Relaxed structures: Fm-3m Ag(100) on I4/mcm Ta2B(001)

4 cells of Ag(100) on 1 of Ta2B(001), with [01-1] along [010]; the film is strained by −0.1% and −0.1% in the plane and +0.1% along its normal. The learned potential PET-MAD placed the film on the substrate, for up to three pairs of terminations. DFT then relaxed up to 6 Å on each side of the interface, with the rest of the substrate held and the rest of the film rigid, and the same atoms of each slab alone.

The interface (Ag24B10Ta20), relaxed in r2SCAN+rVV10:
54
Lattice="5.7682 0 0 0 5.7682 0 0 0 35.84" pbc="T T F"
B 0.002 0.001 6.522
B 2.888 2.881 6.519
Ta 1.908 0.979 7.157
Ta 4.792 1.908 7.156
Ta 0.984 3.866 7.153
Ta 3.866 4.789 7.153
B 2.887 2.885 8.35
B 0.002 5.767 8.351
Ta 3.855 0.969 9.596
Ta 0.97 1.915 9.596
Ta 4.799 3.854 9.596
Ta 1.915 4.799 9.595
B 2.885 2.883 10.846
B 0.002 5.767 10.847
Ta 1.932 0.953 12.014
Ta 4.815 1.93 12.014
Ta 0.954 3.837 12.014
Ta 3.838 4.814 12.014
B 2.885 2.884 13.238
B 0.001 5.768 13.235
Ta 3.845 0.959 14.427
Ta 0.96 1.923 14.427
Ta 4.809 3.844 14.427
Ta 1.924 4.808 14.427
B 2.884 2.883 15.657
B 0 5.768 15.66
Ta 1.861 1.022 16.849
Ta 4.745 1.861 16.849
Ta 1.023 3.907 16.851
Ta 3.906 4.743 16.85
Ag 5.76 0.001 19.05
Ag 2.878 2.877 19.05
Ag 5.761 2.886 19.244
Ag 2.874 5.76 19.244
Ag 1.425 1.445 21.227
Ag 4.309 1.432 21.226
Ag 1.439 4.329 21.229
Ag 4.323 4.316 21.228
Ag 5.758 2.88 23.246
Ag 2.874 5.765 23.246
Ag 2.874 2.88 23.257
Ag 5.757 5.765 23.257
Ag 1.431 1.438 25.286
Ag 4.316 1.438 25.286
Ag 1.431 4.322 25.286
Ag 4.316 4.322 25.286
Ag 2.871 2.878 27.334
Ag 5.755 2.878 27.334
Ag 2.871 5.763 27.334
Ag 5.755 5.763 27.334
Ag 1.428 1.438 29.345
Ag 4.312 1.438 29.345
Ag 1.428 4.322 29.345
Ag 4.312 4.322 29.345

The strained slab of Fm-3m Ag(100) alone (Ag24), relaxed in r2SCAN+rVV10:
24
Lattice="5.7682 0 0 0 5.7682 0 0 0 24" pbc="T T F"
Ag 2.866 2.88 6.922
Ag 5.75 2.88 6.922
Ag 2.866 5.764 6.922
Ag 5.75 5.764 6.922
Ag 1.425 1.436 8.934
Ag 4.309 1.436 8.934
Ag 1.425 4.321 8.934
Ag 4.309 4.321 8.934
Ag 2.868 2.878 10.982
Ag 5.752 2.878 10.982
Ag 2.868 5.762 10.982
Ag 5.752 5.762 10.982
Ag 1.427 1.436 13.019
Ag 4.311 1.436 13.019
Ag 1.427 4.32 13.019
Ag 4.311 4.32 13.019
Ag 2.867 2.877 15.067
Ag 5.751 2.877 15.067
Ag 2.867 5.761 15.067
Ag 5.751 5.761 15.067
Ag 1.424 1.436 17.078
Ag 4.308 1.436 17.078
Ag 1.424 4.32 17.078
Ag 4.308 4.32 17.078

The interface (Ag24B10Ta20), relaxed in r2SCAN+rVV10:
54
Lattice="5.7682 0 0 0 5.7682 0 0 0 36" pbc="T T F"
B 2.886 2.882 6.504
Ta 1.904 0.962 7.14
Ta 4.807 1.903 7.138
Ta 0.965 3.869 7.139
Ta 3.872 4.804 7.136
B 2.889 2.885 8.286
B 0.002 5.767 8.394
Ta 3.853 0.982 9.553
Ta 0.986 1.918 9.555
Ta 4.785 3.852 9.555
Ta 1.918 4.785 9.554
B 0.002 5.767 10.741
B 2.885 2.883 10.851
Ta 1.922 0.962 11.996
Ta 4.806 1.922 11.996
Ta 0.962 3.846 11.996
Ta 3.846 4.806 11.996
B 2.884 2.884 13.105
B 0 0 13.363
Ta 3.819 0.985 14.411
Ta 0.986 1.949 14.412
Ta 4.783 3.818 14.412
Ta 1.95 4.782 14.412
B 0 0 15.472
B 2.883 2.883 15.66
Ta 1.855 0.974 16.872
Ta 4.794 1.856 16.867
Ta 0.974 3.913 16.872
Ta 3.912 4.794 16.867
B 2.885 2.885 17.391
Ag 5.754 5.764 19.077
Ag 5.758 2.879 19.357
Ag 2.866 5.738 19.357
Ag 2.871 2.854 19.515
Ag 1.396 1.399 21.404
Ag 4.334 1.388 21.402
Ag 1.408 4.335 21.406
Ag 4.343 4.325 21.405
Ag 2.871 2.861 23.412
Ag 5.754 2.862 23.433
Ag 2.871 5.747 23.433
Ag 5.754 5.746 23.451
Ag 1.429 1.42 25.466
Ag 4.313 1.42 25.466
Ag 1.429 4.304 25.466
Ag 4.313 4.304 25.466
Ag 2.868 2.86 27.514
Ag 5.752 2.86 27.514
Ag 2.868 5.744 27.514
Ag 5.752 5.744 27.514
Ag 1.425 1.42 29.525
Ag 4.309 1.42 29.525
Ag 1.425 4.304 29.525
Ag 4.309 4.304 29.525

The interface (Ag24B10Ta20), relaxed in r2SCAN+rVV10:
54
Lattice="5.7682 0 0 0 5.7682 0 0 0 35.84" pbc="T T F"
Ta 3.847 0.958 6.704
Ta 0.962 1.921 6.703
Ta 4.809 3.846 6.706
Ta 1.923 4.812 6.703
B 2.885 2.882 7.841
B 0.003 5.767 7.844
Ta 1.903 0.982 9.078
Ta 4.787 1.903 9.078
Ta 0.983 3.865 9.078
Ta 3.867 4.787 9.078
B 2.885 2.883 10.313
B 0.001 5.767 10.312
Ta 3.846 0.962 11.516
Ta 0.962 1.922 11.516
Ta 4.806 3.846 11.516
Ta 1.922 4.806 11.516
B 0 0 12.713
B 2.884 2.884 12.711
Ta 1.92 0.96 13.94
Ta 4.804 1.926 13.939
Ta 0.965 3.844 13.94
Ta 3.848 4.809 13.94
B 0.001 0 15.195
B 2.883 2.884 15.197
Ta 3.837 0.962 16.364
Ta 0.955 1.918 16.374
Ta 4.815 3.846 16.364
Ta 1.928 4.803 16.374
B 2.887 2.883 17.066
B 5.764 5.767 17.066
Ag 1.454 0.305 18.917
Ag 4.384 2.548 18.896
Ag 1.423 3.19 18.916
Ag 4.261 5.431 18.896
Ag 2.885 1.446 21.013
Ag 5.766 1.438 21.027
Ag 2.869 4.332 21.027
Ag 5.751 4.32 21.012
Ag 1.43 0 23.057
Ag 1.435 2.884 23.056
Ag 4.314 2.883 23.057
Ag 4.32 5.767 23.057
Ag 2.875 1.441 25.093
Ag 5.759 1.441 25.093
Ag 2.875 4.325 25.093
Ag 5.759 4.325 25.093
Ag 1.43 2.882 27.141
Ag 4.314 2.882 27.141
Ag 1.43 5.766 27.141
Ag 4.314 5.766 27.141
Ag 2.871 1.441 29.152
Ag 5.755 1.441 29.152
Ag 2.871 4.325 29.152
Ag 5.755 4.325 29.152
